Relaxed surfaces of BeGeCu2Te4 (I-42m)

Miller indices refer to the conventional cell with roughly a = 5.9 Å, c = 11.7 Å. A slab's termination, or an adsorbate's site, needn't be the most stable one. Unless it was free, the lattice is the bulk crystal's, which may come from another functional.

A (112) slab (4 Be, 8 Cu, 4 Ge and 16 Te atoms), relaxed in r2SCAN+rVV10 with the first 16 atoms held:
32
Lattice="7.2303 0 0 0 8.261 0 0 0 25.3521" pbc="T T F"
Te 2.483 4.13 10.52
Te 5.99 1.956 10.579
Te 5.99 6.305 10.579
Te 2.357 0 10.7
Be 0 0 11.442
Cu 3.615 2.065 11.442
Ge 0 4.13 11.442
Cu 3.615 6.196 11.442
Te 0.123 0 13.91
Te 3.63 2.175 13.969
Te 3.63 6.086 13.969
Te 7.228 4.13 14.09
Ge 4.871 0 14.832
Cu 1.256 2.065 14.832
Be 4.871 4.13 14.832
Cu 1.256 6.196 14.832
Te 4.824 0 7.148
Te 1.184 2.142 7.076
Te 1.184 6.119 7.076
Te 4.67 4.13 7.302
Ge 2.369 0 8.041
Cu 6.011 2.093 8.017
Be 2.357 4.13 8.042
Cu 6.011 6.168 8.017
Te 4.902 4.13 17.253
Te 1.381 2.052 17.436
Te 1.381 6.209 17.436
Te 4.866 0 17.529
Be 2.5 0 17.641
Cu 6.173 2.079 17.668
Cu 6.173 6.182 17.668
Ge 2.647 4.13 18.71

A (110) slab (3 Be, 6 Cu, 3 Ge and 12 Te atoms), relaxed in r2SCAN+rVV10 with the first 8 atoms held:
24
Lattice="7.2303 0 0 -2.511 6.7803 0 0 0 24.6957" pbc="T T F"
Ge 0 0 11.26
Te 0.002 2.648 11.26
Be 2.36 3.39 11.26
Te 2.237 5.859 11.26
Te 3.6 2.527 13.216
Cu 3.615 0 13.326
Cu -1.256 3.39 13.326
Te -1.271 5.917 13.435
Ge 2.51 3.285 6.94
Te -0.123 2.553 6.991
Te 2.283 6.009 6.991
Be 6.827 0.28 7.65
Cu 3.652 0.016 9.144
Cu 5.972 3.35 9.144
Te -1.277 5.921 9.076
Te 3.553 2.559 9.331
Te -0.094 2.453 15.385
Ge 2.389 3.37 15.41
Te 2.386 6.017 15.385
Be -2.455 6.741 15.484
Cu 3.206 0.176 16.934
Cu 5.668 3.713 16.934
Te 3.522 2.581 17.59
Te -1.538 6.103 17.584

A (111) slab (6 Be, 12 Cu, 6 Ge and 24 Te atoms), relaxed in r2SCAN+rVV10 with the first 19 atoms held:
48
Lattice="8.261 0 0 -4.1305 12.5669 0 0 0 25.5698" pbc="T T F"
Be 0 6.962 10.638
Ge 4.13 6.962 10.638
Te 4.13 2.142 11.031
Te 0 2.07 11.238
Cu 2.065 3.481 11.613
Cu 6.196 3.481 11.613
Te -2.175 11.14 12.092
Te 2.175 11.14 12.092
Be 0 0 12.588
Ge 4.13 0 12.588
Te 0 7.747 12.982
Te 4.13 7.675 13.188
Cu -2.065 9.086 13.564
Cu 2.065 9.086 13.564
Te 2.175 4.178 14.042
Te 6.086 4.178 14.042
Ge 0 5.605 14.539
Be 4.13 5.605 14.539
Te 0 0.784 14.932
Te 4.13 3.02 7.059
Te 0 3.262 7.134
Cu 2.167 4.139 8.081
Cu 6.094 4.139 8.081
Te -1.986 12.383 8.106
Te 1.986 12.383 8.106
Ge 0 1.2 8.714
Be 4.13 1.233 8.677
Te 4.13 9.034 9.089
Te 0 8.902 9.249
Cu -2.034 10.358 9.659
Cu 2.034 10.358 9.659
Te 1.964 5.544 10.12
Te 6.297 5.544 10.12
Te 4.13 0.775 15.142
Cu 2.025 2.167 15.616
Cu 6.236 2.167 15.616
Be 0 11.074 15.915
Te -2.046 9.892 16.046
Te 2.046 9.892 16.046
Te 4.13 6.207 16.876
Cu -2.059 7.56 16.886
Cu 2.059 7.56 16.886
Ge 4.13 11.525 16.908
Te 0 6.176 17.144
Be 0 3.821 17.822
Te 2.036 2.633 18.12
Te 6.225 2.633 18.12
Ge 4.13 4.268 18.797

A (102) slab (5 Be, 10 Cu, 5 Ge and 20 Te atoms), relaxed in r2SCAN+rVV10:
40
Lattice="5.8414 0 0 0 16.654 0 0 0 22.7348" pbc="T T F"
Te 4.596 14.512 6.932
Te 4.302 6.202 7.082
Te 4.343 10.54 7.085
Te 4.166 2.16 7.217
Ge 0.091 4.144 7.171
Cu 5.404 8.337 7.708
Cu 5.397 0.061 7.778
Be 5.504 12.546 7.764
Cu 3.235 14.717 9.065
Te 1.654 0.112 9.166
Te 1.564 12.723 9.228
Be 2.991 2.197 9.343
Cu 3.013 6.252 9.279
Te 1.454 8.286 9.312
Ge 2.952 10.467 9.281
Te 1.55 4.182 9.433
Cu 0.044 12.639 11.244
Te 4.533 6.413 11.316
Ge 0.156 0.131 11.367
Te 4.386 2.241 11.37
Be 0.099 8.458 11.367
Te 4.533 10.504 11.419
Te 4.386 14.675 11.365
Cu 0.044 4.278 11.491
Te 1.55 12.735 13.302
Te 1.454 8.631 13.423
Be 2.991 14.72 13.392
Te 1.564 4.194 13.507
Ge 2.952 6.45 13.454
Cu 3.013 10.665 13.455
Te 1.654 0.151 13.569
Cu 3.235 2.2 13.67
Cu 5.397 0.202 14.957
Be 5.504 4.371 14.971
Cu 5.404 8.58 15.027
Te 4.166 14.757 15.518
Te 4.343 6.377 15.65
Ge 0.091 12.773 15.563
Te 4.302 10.715 15.653
Te 4.596 2.404 15.803

A (211) slab (4 Be, 8 Cu, 4 Ge and 16 Te atoms), relaxed in r2SCAN+rVV10 with the first 12 atoms held:
32
Lattice="7.2303 0 0 0.1514 10.9772 0 0 0 24.2536" pbc="T T F"
Cu 6.126 5.505 10.319
Te 3.751 6.346 10.543
Be 4.871 1.587 10.957
Te 2.513 2.274 11.236
Cu 3.767 8.646 11.595
Te 1.392 9.404 12.021
Ge 2.511 4.728 12.233
Te 7.259 5.582 12.579
Cu 1.256 0.81 12.87
Te 6.111 1.651 13.094
Be 0.151 7.869 13.508
Te 5.024 8.556 13.787
Te 2.28 4.175 7.301
Te 1.099 10.951 7.737
Ge 4.105 2.363 7.772
Cu 3.314 0.212 8.257
Te 7.249 7.048 8.554
Cu 1.375 2.27 8.889
Be 2.093 5.939 8.862
Te 6.091 3.099 9.454
Ge 0.22 9.432 9.655
Te 4.935 10.271 10.039
Cu 6.167 3.933 14.202
Te 3.704 4.71 14.603
Ge 5.015 0.068 14.784
Cu 3.27 7.202 14.911
Te 2.492 0.727 15.159
Be 2.135 3.05 15.427
Te 1.017 7.761 15.759
Cu 0.861 10.202 16.138
Te 0.065 3.502 16.456
Te 6.307 0.829 17.024
